Relaxed crystal structures

Zr3TiC4 (R-3m), relaxed in r2SCAN:
{"group": "R-3m", "cell": {"a": 3.274, "c": 31.946}, "sites": [["Zr", "3a", 0, 0, 0], ["Zr", "6c", 0, 0, 0.2474], ["Ti", "3b", 0, 0, 0.5], ["C", "6c", 0, 0, 0.1287], ["C", "6c", 0, 0, 0.3763]]}
